Relaxed structures: CaAgRhH6

One point defect at a time was put into CaAgRhH6: H vacancy; Ag vacancy. The perfect cell has 72 atoms. Its lattice was held, and the atoms relaxed.

A neutral H vacancy in CaAgRhH6 (F-43m), 72-atom cell, spin-polarized, relaxed in r2SCAN:
{"group": "Imm2", "cell": {"a": 9.916, "b": 9.916, "c": 14.023}, "sites": [["Ag", "4c", 0.2446, 0, 0.4975], ["Ag", "4c", 0.2493, 0.5, 0.5036], ["Ag", "4d", 0, 0.2454, 0.7518], ["Ag", "4d", 0, 0.2536, 0.2488], ["Ca", "4c", 0.2482, 0, 0.2539], ["Ca", "4c", 0.2488, 0.5, 0.2453], ["Ca", "4d", 0, 0.2472, 0.9988], ["Ca", "4d", 0, 0.2563, 0.5022], ["H", "2a", 0, 0, 0.009], ["H", "2a", 0, 0, 0.245], ["H", "2a", 0, 0, 0.738], ["H", "2b", 0, 0.5, 0.0025], ["H", "2b", 0, 0.5, 0.2382], ["H", "2b", 0, 0.5, 0.5128], ["H", "2b", 0, 0.5, 0.7484], ["H", "8e", 0.117, 0.3813, 0.6319], ["H", "8e", 0.1174, 0.118, 0.1273], ["H", "8e", 0.1183, 0.3827, 0.1195], ["H", "8e", 0.1197, 0.1166, 0.6178], ["H", "8e", 0.1293, 0.3698, 0.3723], ["H", "8e", 0.1321, 0.1321, 0.8641], ["H", "8e", 0.1337, 0.3644, 0.8774], ["H", "8e", 0.1345, 0.1314, 0.3879], ["H", "8e", 0.2364, 0.2437, 0.2581], ["H", "8e", 0.2454, 0.227, 0.9926], ["Rh", "2a", 0, 0, 0.1272], ["Rh", "2a", 0, 0, 0.622], ["Rh", "2b", 0, 0.5, 0.12], ["Rh", "2b", 0, 0.5, 0.6312], ["Rh", "8e", 0.2481, 0.2534, 0.3754]]}

A neutral H vacancy in CaAgRhH6 (F-43m), 72-atom cell, spin-polarized, relaxed in PBEsol:
{"group": "Imm2", "cell": {"a": 9.766, "b": 9.766, "c": 13.811}, "sites": [["Ag", "4c", 0.2439, 0, 0.4963], ["Ag", "4c", 0.247, 0.5, 0.5054], ["Ag", "4d", 0, 0.2442, 0.7536], ["Ag", "4d", 0, 0.2549, 0.2466], ["Ca", "4c", 0.2459, 0.5, 0.2437], ["Ca", "4c", 0.246, 0, 0.2556], ["Ca", "4d", 0, 0.2452, 0.9965], ["Ca", "4d", 0, 0.2573, 0.5044], ["H", "2a", 0, 0, 0.0065], ["H", "2a", 0, 0, 0.2467], ["H", "2a", 0, 0, 0.7401], ["H", "2b", 0, 0.5, 0.2364], ["H", "2b", 0, 0.5, 0.5145], ["H", "2b", 0, 0.5, 0.7545], ["H", "2b", 0, 0.5, 0.9962], ["H", "8e", 0.118, 0.3778, 0.6367], ["H", "8e", 0.1197, 0.1202, 0.1268], ["H", "8e", 0.1217, 0.3816, 0.1145], ["H", "8e", 0.1225, 0.118, 0.6186], ["H", "8e", 0.125, 0.3735, 0.3733], ["H", "8e", 0.1293, 0.1323, 0.8567], ["H", "8e", 0.133, 0.3648, 0.876], ["H", "8e", 0.135, 0.1277, 0.3955], ["H", "8e", 0.221, 0.2423, 0.2566], ["H", "8e", 0.2429, 0.2158, 0.994], ["Rh", "2a", 0, 0, 0.1267], ["Rh", "2a", 0, 0, 0.623], ["Rh", "2b", 0, 0.5, 0.1157], ["Rh", "2b", 0, 0.5, 0.6352], ["Rh", "8e", 0.2459, 0.255, 0.3753]]}

A neutral Ag vacancy in CaAgRhH6 (F-43m), 72-atom cell, relaxed in r2SCAN:
{"group": "F-43m", "cell": {"a": 14.023}, "sites": [["Ag", "4c", 0.25, 0.25, 0.25], ["Ag", "24f", 0, 0, 0.2521], ["Ca", "4a", 0, 0, 0], ["Ca", "4b", 0, 0, 0.5], ["Ca", "24g", 0.0049, 0.25, 0.75], ["H", "48h", 0.0045, 0.1244, 0.6244], ["H", "48h", 0.0072, 0.125, 0.125], ["H", "48h", 0.1248, 0.1248, 0.7397], ["H", "48h", 0.1253, 0.1253, 0.2428], ["Rh", "16e", 0.1224, 0.1224, 0.6224], ["Rh", "16e", 0.1251, 0.1251, 0.1251]]}

A neutral Ag vacancy in CaAgRhH6 (F-43m), 72-atom cell, relaxed in PBEsol:
{"group": "F-43m", "cell": {"a": 13.811}, "sites": [["Ag", "4c", 0.25, 0.25, 0.25], ["Ag", "24f", 0, 0, 0.2517], ["Ca", "4a", 0, 0, 0], ["Ca", "4b", 0, 0, 0.5], ["Ca", "24g", 0.0041, 0.25, 0.75], ["H", "48h", 0.0024, 0.1246, 0.6246], ["H", "48h", 0.005, 0.125, 0.125], ["H", "48h", 0.1252, 0.1252, 0.2451], ["H", "48h", 0.1255, 0.1255, 0.7419], ["Rh", "16e", 0.1225, 0.1225, 0.6225], ["Rh", "16e", 0.1251, 0.1251, 0.1251]]}
